Relaxed structures from a DFT study of the Ga vacancy at the Ga core of the 30° Shockley partial in GaAs (F-43m)

They can include metastable forms and reference structures, such as a clean host or a free molecule. Learned potentials proposed many of the starting structures, and made any amorphous part.

The defect in the dipole's cell (As288Ga287, charge -1), relaxed in r2SCAN:
575
Lattice="21.4436 -19.6645 0.9696 20.3312 19.6645 -0.8532 0 0 16.0337" pbc="T T T"
As 12.499 9.41 -0.353
Ga 28.735 10.212 -0.285
As 17.204 6.132 -0.176
Ga 26.473 6.931 -0.19
As 19.496 9.394 -0.161
As 26.435 9.384 -0.201
Ga 14.831 10.231 -0.237
Ga 21.814 10.204 -0.153
As 14.85 12.693 -0.225
Ga 24.121 13.474 -0.15
As 21.925 2.848 -0.053
Ga 17.273 3.681 -0.106
Ga 24.233 3.66 -0.074
As 24.165 6.116 -0.137
Ga 19.527 6.94 -0.141
As 21.811 12.66 -0.125
Ga 17.182 13.5 -0.145
As 24.142 15.929 -0.081
As 17.243 15.956 -0.076
Ga 19.573 16.782 -0.036
As 12.979 -0.457 0.147
As 19.742 -0.416 0.078
Ga 15.226 0.413 0.063
Ga 22.049 0.395 0.064
Ga 19.876 -2.868 0.188
Ga 12.995 -2.919 0.291
Ga 26.859 -2.866 0.254
As 29.297 -6.939 0.414
As 31.632 -3.585 0.404
Ga 10.737 -6.309 0.47
Ga 31.623 -6.055 0.507
As 10.764 -3.898 0.477
As 8.4 -7.015 0.596
Ga 6.105 -2.904 0.718
Ga 33.981 -2.79 0.833
As 6.143 -0.429 0.857
Ga 3.904 0.441 0.957
As 41.178 -0.416 1.065
Ga 38.864 0.411 1.088
As 34.13 -0.343 1.196
As 4.224 2.883 1.199
Ga 6.584 3.687 1.267
As 6.64 6.144 1.372
Ga 34.474 3.725 1.474
As 34.523 6.176 1.525
Ga 8.985 6.931 1.563
Ga 11.333 10.258 1.626
As 11.435 2.809 1.688
As 32.168 2.997 1.658
As 13.696 6.131 1.729
Ga 29.916 6.991 1.676
As 29.897 9.433 1.702
As 9.587 -0.622 1.766
Ga 13.752 3.675 1.806
As 27.631 6.128 1.809
Ga 16.025 6.949 1.81
As 16.005 9.406 1.781
As 22.97 9.385 1.849
Ga 18.332 10.217 1.838
Ga 25.281 10.197 1.812
As 25.269 12.65 1.837
As 18.446 2.856 1.924
As 25.397 2.852 1.939
Ga 20.761 3.667 1.939
Ga 27.703 3.666 1.858
As 20.691 6.121 1.873
Ga 23.007 6.93 1.866
As 18.342 12.673 1.862
Ga 20.662 13.488 1.887
Ga 23.026 16.774 1.95
As 30.01 -0.415 2.005
As 20.71 15.945 1.959
As 16.293 -0.415 2.124
As 23.22 -0.424 2.083
Ga 11.772 0.395 2.08
Ga 18.595 0.407 2.085
Ga 25.518 0.399 2.058
As 18.716 -16.793 2.182
Ga 21.029 -15.965 2.161
As 21.103 -13.508 2.245
As 21.048 -3.688 2.203
Ga 16.419 -2.868 2.224
Ga 23.361 -2.875 2.21
Ga 16.49 -12.678 2.302
Ga 23.423 -12.689 2.26
As 16.503 -10.225 2.333
As 23.45 -10.232 2.292
Ga 18.81 -9.41 2.291
Ga 25.775 -9.417 2.338
As 18.792 -6.956 2.278
As 25.77 -6.961 2.316
Ga 21.104 -6.141 2.265
As 14.125 -3.704 2.311
As 28.058 -3.683 2.302
Ga 30.382 -2.816 2.34
Ga 32.151 0.65 2.345
Ga 14.162 -6.159 2.354
Ga 28.096 -6.135 2.389
Ga 9.562 -3.012 2.408
As 30.454 -10.259 2.491
Ga 11.881 -9.441 2.468
As 11.867 -6.997 2.498
As 32.796 -6.934 2.543
Ga 7.242 -6.207 2.616
Ga 35.136 -6.142 2.744
As 7.256 -3.761 2.668
Ga 7.495 0.413 2.746
As 35.188 -3.685 2.811
Ga 37.542 -2.887 2.912
As 2.824 -0.425 2.959
Ga 0.534 0.419 3
As 37.778 -0.434 3.106
Ga 35.493 0.372 3.156
As 7.8 2.826 3.26
As 35.615 2.857 3.434
Ga 10.175 3.587 3.613
As 10.168 6.071 3.6
Ga 33.385 6.982 3.55
Ga 31.097 3.837 3.688
As 31.057 6.255 3.686
Ga 12.498 6.931 3.707
As 12.5 9.404 3.656
Ga 28.745 10.22 3.725
As 17.198 6.126 3.833
Ga 26.479 6.94 3.816
As 19.496 9.394 3.846
As 26.44 9.394 3.808
Ga 14.833 10.22 3.774
As 14.853 12.68 3.791
As 14.937 2.854 3.855
As 28.853 2.856 3.868
Ga 17.265 3.672 3.907
Ga 24.24 3.665 3.934
As 24.171 6.12 3.873
Ga 19.522 6.938 3.868
Ga 21.815 10.208 3.855
As 21.82 12.667 3.881
Ga 17.184 13.488 3.871
Ga 24.135 13.485 3.857
As 17.239 15.943 3.948
As 24.183 15.946 3.924
Ga 28.934 0.376 4.043
As 21.933 2.851 3.957
Ga 19.566 16.772 3.98
As 19.78 -0.418 4.087
As 26.644 -0.425 4.103
Ga 15.07 0.41 4.097
Ga 22.078 0.4 4.079
As 22.183 -16.785 4.157
Ga 17.574 -15.968 4.208
Ga 24.511 -15.955 4.177
As 17.586 -3.69 4.226
As 24.54 -3.694 4.237
Ga 19.889 -2.87 4.199
As 12.743 -0.435 4.203
As 17.64 -13.507 4.288
As 24.585 -13.5 4.267
Ga 19.949 -12.687 4.258
Ga 26.917 -12.686 4.335
As 19.968 -10.229 4.292
Ga 15.353 -9.416 4.349
Ga 22.284 -9.412 4.293
As 15.333 -6.965 4.343
As 22.271 -6.957 4.278
Ga 17.637 -6.143 4.284
Ga 24.592 -6.146 4.305
Ga 12.947 -2.885 4.303
Ga 26.861 -2.87 4.272
As 13.055 -10.245 4.437
As 26.954 -10.225 4.357
As 29.304 -6.935 4.419
As 31.665 -3.586 4.418
Ga 29.289 -9.406 4.468
Ga 10.677 -6.143 4.489
Ga 31.636 -6.066 4.512
As 10.643 -3.662 4.501
As 8.39 -6.995 4.609
Ga 6.172 -2.906 4.721
Ga 34.049 -2.85 4.827
As 6.412 -0.44 4.815
Ga 32.264 0.649 4.84
Ga 4.082 0.415 4.928
As 41.165 -0.427 5.103
As 34.399 -0.432 5.205
Ga 38.882 0.416 5.151
As 4.249 2.872 5.197
Ga 6.598 3.676 5.26
As 6.649 6.137 5.369
Ga 34.523 3.752 5.465
As 34.543 6.193 5.536
As 32.244 2.971 5.644
Ga 8.99 6.93 5.564
Ga 11.334 10.255 5.633
As 11.392 2.786 5.719
As 13.684 6.114 5.743
Ga 29.916 6.996 5.718
As 29.898 9.435 5.722
Ga 13.731 3.651 5.824
As 27.63 6.131 5.819
Ga 16.017 6.937 5.821
As 16.003 9.395 5.792
Ga 18.331 10.209 5.847
Ga 25.278 10.193 5.822
As 18.45 2.857 5.931
Ga 20.764 3.669 5.947
Ga 27.697 3.673 5.858
As 20.691 6.122 5.881
Ga 23.006 6.93 5.874
As 22.967 9.384 5.858
As 25.262 12.645 5.851
As 18.346 12.665 5.873
Ga 20.666 13.486 5.893
Ga 23.035 16.779 5.947
As 30.28 -0.346 6.019
As 25.398 2.851 5.952
As 20.719 15.942 5.965
As 16.314 -0.42 6.073
As 23.226 -0.421 6.113
Ga 18.609 0.408 6.063
Ga 25.527 0.398 6.102
As 18.724 -16.787 6.197
Ga 21.036 -15.957 6.174
As 21.054 -3.685 6.218
Ga 16.419 -2.873 6.218
Ga 23.369 -2.873 6.225
As 21.105 -13.501 6.255
Ga 16.511 -12.669 6.311
Ga 23.424 -12.677 6.27
As 16.51 -10.218 6.346
As 23.455 -10.221 6.3
Ga 18.817 -9.405 6.303
Ga 25.782 -9.405 6.349
As 18.795 -6.951 6.292
As 25.784 -6.947 6.325
Ga 14.167 -6.164 6.348
Ga 21.108 -6.138 6.277
As 14.126 -3.71 6.289
As 28.089 -3.661 6.308
Ga 30.416 -2.785 6.343
Ga 11.632 0.384 6.276
Ga 11.885 -9.45 6.441
As 11.871 -7.006 6.438
Ga 28.115 -6.121 6.397
As 30.455 -10.259 6.498
As 32.796 -6.936 6.555
Ga 7.234 -6.218 6.639
Ga 9.527 -3.009 6.626
As 7.229 -3.776 6.716
Ga 35.141 -6.159 6.764
As 35.194 -3.704 6.841
Ga 37.542 -2.887 6.937
As 2.87 -0.418 6.909
Ga 7.352 0.433 6.946
Ga 0.578 0.42 6.979
As 37.761 -0.428 7.158
Ga 35.489 0.446 7.218
As 9.52 -0.615 7.255
As 7.761 2.853 7.288
As 35.626 2.898 7.451
Ga 10.152 3.605 7.635
As 10.159 6.083 7.612
Ga 33.39 6.99 7.566
Ga 31.11 3.733 7.684
As 31.086 6.183 7.692
Ga 12.494 6.936 7.716
As 12.498 9.408 7.666
Ga 28.735 10.21 7.742
As 17.203 6.134 7.842
Ga 26.473 6.929 7.831
As 26.435 9.382 7.817
Ga 14.834 10.217 7.785
As 14.857 12.675 7.808
As 14.956 2.853 7.862
As 28.844 2.881 7.883
Ga 17.271 3.683 7.911
Ga 24.239 3.662 7.949
As 24.164 6.116 7.883
Ga 19.525 6.941 7.877
As 19.494 9.395 7.857
Ga 21.812 10.205 7.865
As 21.809 12.661 7.893
Ga 17.189 13.488 7.88
Ga 24.119 13.475 7.868
As 24.141 15.93 7.939
Ga 29.067 0.439 8.018
As 21.93 2.849 7.967
As 17.253 15.943 7.961
Ga 19.583 16.776 7.989
As 19.749 -0.414 8.103
As 26.758 -0.411 8.101
Ga 15.221 0.414 8.08
Ga 22.06 0.397 8.1
As 22.194 -16.784 8.163
Ga 17.6 -15.959 8.229
Ga 24.522 -15.957 8.178
As 17.572 -3.684 8.235
As 24.563 -3.68 8.246
Ga 19.879 -2.866 8.208
As 12.975 -0.457 8.164
As 17.648 -13.501 8.303
As 24.59 -13.501 8.268
Ga 19.956 -12.682 8.271
Ga 26.924 -12.694 8.337
As 19.976 -10.224 8.302
Ga 22.292 -9.406 8.303
As 22.283 -6.95 8.287
Ga 17.627 -6.138 8.294
Ga 24.605 -6.135 8.314
Ga 12.993 -2.919 8.308
Ga 26.893 -2.863 8.287
As 13.037 -10.222 8.447
As 26.956 -10.23 8.364
Ga 15.345 -9.412 8.36
As 15.32 -6.959 8.354
As 29.301 -6.937 8.431
As 31.644 -3.596 8.433
Ga 29.289 -9.41 8.477
Ga 10.735 -6.309 8.488
Ga 31.632 -6.077 8.527
As 10.762 -3.898 8.494
As 8.399 -7.017 8.617
Ga 6.103 -2.902 8.737
Ga 34.013 -2.876 8.84
As 6.142 -0.427 8.876
Ga 3.902 0.442 8.98
As 41.223 -0.424 9.106
As 34.326 -0.432 9.191
Ga 38.932 0.415 9.166
As 4.222 2.884 9.218
Ga 6.583 3.687 9.284
As 6.639 6.144 9.389
Ga 34.555 3.74 9.516
As 34.541 6.186 9.551
Ga 8.985 6.931 9.58
Ga 11.331 10.26 9.644
Ga 32.269 0.647 9.741
As 11.433 2.809 9.705
As 32.234 3.038 9.736
As 13.695 6.132 9.747
Ga 29.931 6.966 9.722
As 29.903 9.415 9.723
As 9.585 -0.622 9.782
Ga 13.75 3.676 9.823
As 27.636 6.127 9.829
Ga 16.024 6.949 9.831
As 16.005 9.405 9.806
Ga 25.279 10.197 9.829
As 18.444 2.857 9.94
Ga 27.704 3.67 9.911
As 20.689 6.122 9.89
Ga 23.004 6.932 9.885
As 22.968 9.386 9.866
Ga 18.331 10.215 9.859
As 25.269 12.65 9.853
As 18.342 12.671 9.889
Ga 20.662 13.487 9.908
As 25.406 2.848 9.958
Ga 20.759 3.669 9.956
As 20.711 15.942 9.987
Ga 23.027 16.773 9.972
As 16.288 -0.415 10.139
As 23.27 -0.416 10.103
As 30.156 -0.396 10.141
Ga 11.769 0.395 10.097
Ga 18.588 0.407 10.1
Ga 25.592 0.397 10.106
As 18.732 -16.786 10.219
Ga 21.043 -15.959 10.186
As 21.059 -3.682 10.218
Ga 16.417 -2.869 10.24
Ga 23.375 -2.868 10.23
As 21.11 -13.502 10.266
Ga 16.509 -12.67 10.326
Ga 23.429 -12.683 10.279
As 23.457 -10.225 10.31
Ga 18.818 -9.404 10.309
As 18.798 -6.951 10.294
As 25.782 -6.949 10.335
Ga 21.111 -6.135 10.282
As 14.123 -3.705 10.326
As 28.089 -3.663 10.332
As 16.51 -10.219 10.351
Ga 25.782 -9.408 10.357
Ga 14.162 -6.161 10.371
Ga 28.111 -6.123 10.412
Ga 9.561 -3.011 10.425
Ga 30.44 -2.847 10.413
As 30.452 -10.259 10.51
Ga 11.882 -9.445 10.485
As 11.867 -7.001 10.513
As 32.79 -6.932 10.573
Ga 7.24 -6.205 10.634
As 7.256 -3.759 10.686
Ga 35.133 -6.144 10.77
Ga 7.495 0.415 10.764
As 35.175 -3.693 10.858
Ga 37.527 -2.887 10.935
As 2.832 -0.426 10.989
Ga 0.544 0.418 11.046
As 37.75 -0.43 11.13
Ga 35.461 0.386 11.33
As 7.801 2.828 11.278
As 35.617 2.876 11.505
Ga 10.175 3.588 11.63
As 10.168 6.073 11.618
Ga 33.384 6.98 11.584
As 31.079 6.19 11.711
Ga 12.498 6.935 11.724
As 12.497 9.408 11.675
Ga 28.746 10.217 11.741
Ga 26.479 6.94 11.839
As 26.441 9.394 11.822
Ga 14.829 10.229 11.797
As 14.844 12.691 11.82
As 14.936 2.854 11.871
As 28.853 2.864 11.91
Ga 17.264 3.672 11.923
Ga 31.129 3.751 11.877
As 17.198 6.126 11.852
As 24.17 6.12 11.886
Ga 19.521 6.938 11.886
As 19.496 9.394 11.865
Ga 21.815 10.208 11.873
As 21.821 12.665 11.9
Ga 17.176 13.498 11.892
Ga 24.135 13.484 11.875
As 24.185 15.944 11.944
As 21.932 2.851 11.968
Ga 24.239 3.664 11.953
As 17.224 15.952 11.975
Ga 19.553 16.775 12.001
As 19.781 -0.418 12.094
As 26.765 -0.405 12.135
Ga 15.066 0.41 12.112
Ga 22.08 0.399 12.082
As 22.185 -16.785 12.184
Ga 17.573 -15.962 12.245
Ga 24.512 -15.955 12.199
As 17.586 -3.69 12.24
Ga 19.889 -2.87 12.212
As 12.74 -0.436 12.219
As 17.645 -13.502 12.315
As 24.585 -13.5 12.286
Ga 19.951 -12.682 12.28
As 19.972 -10.224 12.31
Ga 22.287 -9.407 12.31
As 22.277 -6.951 12.294
Ga 17.637 -6.143 12.3
Ga 24.599 -6.136 12.324
As 24.555 -3.682 12.252
Ga 12.947 -2.886 12.319
Ga 26.88 -2.856 12.307
Ga 29.101 0.418 12.258
Ga 26.917 -12.685 12.353
As 26.953 -10.225 12.375
Ga 15.352 -9.417 12.368
As 15.333 -6.967 12.358
As 29.3 -6.936 12.443
As 13.053 -10.246 12.452
Ga 29.286 -9.404 12.486
Ga 10.677 -6.144 12.505
Ga 31.623 -6.047 12.54
As 10.643 -3.663 12.517
As 31.663 -3.58 12.485
As 8.391 -6.998 12.622
Ga 6.174 -2.905 12.739
Ga 34.037 -2.698 12.832
As 6.418 -0.44 12.835
Ga 4.09 0.414 12.952
As 41.132 -0.425 13.13
As 33.925 -0.26 13.069
Ga 38.831 0.404 13.194
As 4.252 2.872 13.216
Ga 6.599 3.677 13.278
As 6.65 6.138 13.386
Ga 34.381 3.748 13.514
As 34.529 6.192 13.564
Ga 8.99 6.933 13.581
As 32.234 2.672 13.7
As 11.393 2.786 13.736
Ga 29.927 6.983 13.731
As 29.899 9.427 13.73
Ga 11.332 10.265 13.651
Ga 13.732 3.652 13.841
As 13.684 6.115 13.759
As 27.631 6.133 13.835
Ga 16.017 6.939 13.838
As 16.002 9.398 13.81
Ga 25.279 10.192 13.837
As 18.45 2.856 13.945
Ga 27.689 3.674 13.905
As 20.692 6.121 13.896
Ga 23.006 6.929 13.89
As 22.969 9.383 13.873
Ga 18.329 10.212 13.864
As 25.264 12.643 13.867
As 18.343 12.668 13.889
Ga 20.664 13.487 13.91
As 25.389 2.847 13.963
Ga 20.763 3.668 13.96
As 20.716 15.943 13.98
Ga 23.032 16.778 13.963
As 16.313 -0.421 14.086
As 23.218 -0.424 14.107
Ga 18.607 0.406 14.071
Ga 25.52 0.39 14.088
As 18.714 -16.795 14.227
Ga 21.025 -15.961 14.198
As 21.05 -3.687 14.231
Ga 16.419 -2.874 14.233
Ga 23.364 -2.875 14.236
As 30.49 -0.248 14.175
As 21.1 -13.505 14.276
Ga 16.494 -12.672 14.334
Ga 23.418 -12.68 14.289
As 23.45 -10.225 14.318
Ga 18.812 -9.406 14.32
As 18.793 -6.953 14.308
As 25.776 -6.953 14.343
Ga 21.105 -6.14 14.292
As 14.126 -3.71 14.304
As 28.083 -3.666 14.333
Ga 11.634 0.385 14.293
As 16.506 -10.219 14.365
Ga 25.775 -9.409 14.367
Ga 14.167 -6.164 14.364
Ga 28.103 -6.118 14.417
Ga 30.374 -2.677 14.375
As 30.455 -10.257 14.515
Ga 11.882 -9.45 14.458
As 11.871 -7.006 14.453
As 32.788 -6.928 14.574
Ga 9.53 -3.01 14.643
Ga 7.235 -6.218 14.652
As 7.232 -3.777 14.731
Ga 35.117 -6.104 14.775
As 35.152 -3.643 14.849
Ga 37.499 -2.854 14.949
As 2.864 -0.418 14.924
Ga 0.568 0.416 14.992
Ga 7.357 0.434 14.964
As 37.577 -0.391 15.148
Ga 35.205 0.439 15.108
As 9.524 -0.616 15.274
As 7.764 2.854 15.306
As 35.569 2.886 15.458
Ga 31.127 3.706 15.601
As 10.16 6.084 15.628
Ga 33.362 6.994 15.58
Ga 10.154 3.606 15.652
As 31.069 6.168 15.709
Ga 12.495 6.938 15.733
Ga 28.971 0.375 15.931
As 14.958 2.852 15.878
As 28.84 2.855 15.892
As 26.668 -0.422 16.108
As 22.193 -16.788 16.18
Ga 17.543 -15.974 16.241
Ga 24.52 -15.958 16.195
As 17.632 -13.512 16.319
As 24.588 -13.503 16.285
Ga 19.94 -12.69 16.288
As 19.967 -10.232 16.318
Ga 22.282 -9.415 16.32
As 22.271 -6.96 16.303
Ga 17.625 -6.14 16.31
Ga 24.591 -6.146 16.329
As 17.569 -3.685 16.251
As 24.539 -3.694 16.262
Ga 26.922 -12.696 16.354
As 26.954 -10.233 16.38
Ga 15.339 -9.413 16.376
As 15.318 -6.959 16.371
As 13.031 -10.219 16.466
Ga 29.286 -9.408 16.493
